Relaxed crystal structures

HoCoAl2 (Cmcm), relaxed in r2SCAN:
{"group": "Cmcm", "cell": {"a": 4.005, "b": 9.915, "c": 6.961}, "sites": [["Ho", "4c", 0, 0.059, 0.25], ["Co", "4c", 0, 0.7848, 0.25], ["Al", "8f", 0, 0.3382, 0.0562]]}

Ca2Zn7Al (P-4m2), relaxed in r2SCAN:
{"group": "P-4m2", "cell": {"a": 4.166, "c": 10.736}, "sites": [["Ca", "2g", 0, 0.5, 0.2474], ["Zn", "1a", 0, 0, 0], ["Zn", "1b", 0.5, 0.5, 0], ["Zn", "1c", 0.5, 0.5, 0.5], ["Zn", "2g", 0, 0.5, 0.6382], ["Zn", "2g", 0, 0.5, 0.8677], ["Al", "1d", 0, 0, 0.5]]}

Ca2Zn7Al (P-4m2), relaxed in PBEsol:
{"group": "P-4m2", "cell": {"a": 4.122, "c": 10.746}, "sites": [["Ca", "2g", 0, 0.5, 0.2476], ["Zn", "1a", 0, 0, 0], ["Zn", "1b", 0.5, 0.5, 0], ["Zn", "1c", 0.5, 0.5, 0.5], ["Zn", "2g", 0, 0.5, 0.6391], ["Zn", "2g", 0, 0.5, 0.8662], ["Al", "1d", 0, 0, 0.5]]}

DyAg2Al2 (P4/nmm), relaxed in r2SCAN:
{"group": "P4/nmm", "origin": 2, "cell": {"a": 4.249, "c": 10.898}, "sites": [["Dy", "2c", 0.25, 0.25, 0.2521], ["Ag", "2a", 0.75, 0.25, 0], ["Ag", "2c", 0.25, 0.25, 0.6363], ["Al", "2b", 0.75, 0.25, 0.5], ["Al", "2c", 0.25, 0.25, 0.8633]]}

Li3RhAl4 (I4/mmm), relaxed in r2SCAN:
{"group": "I4/mmm", "cell": {"a": 4.334, "c": 11.932}, "sites": [["Li", "2a", 0, 0, 0], ["Li", "4e", 0, 0, 0.259], ["Rh", "2b", 0, 0, 0.5], ["Al", "8g", 0, 0.5, 0.1208]]}

Li3RhAl4 (Im-3m), relaxed in r2SCAN:
{"group": "Im-3m", "cell": {"a": 6.046}, "sites": [["Rh", "2a", 0, 0, 0], ["Li", "6b", 0, 0.5, 0.5], ["Al", "8c", 0.25, 0.25, 0.25]]}
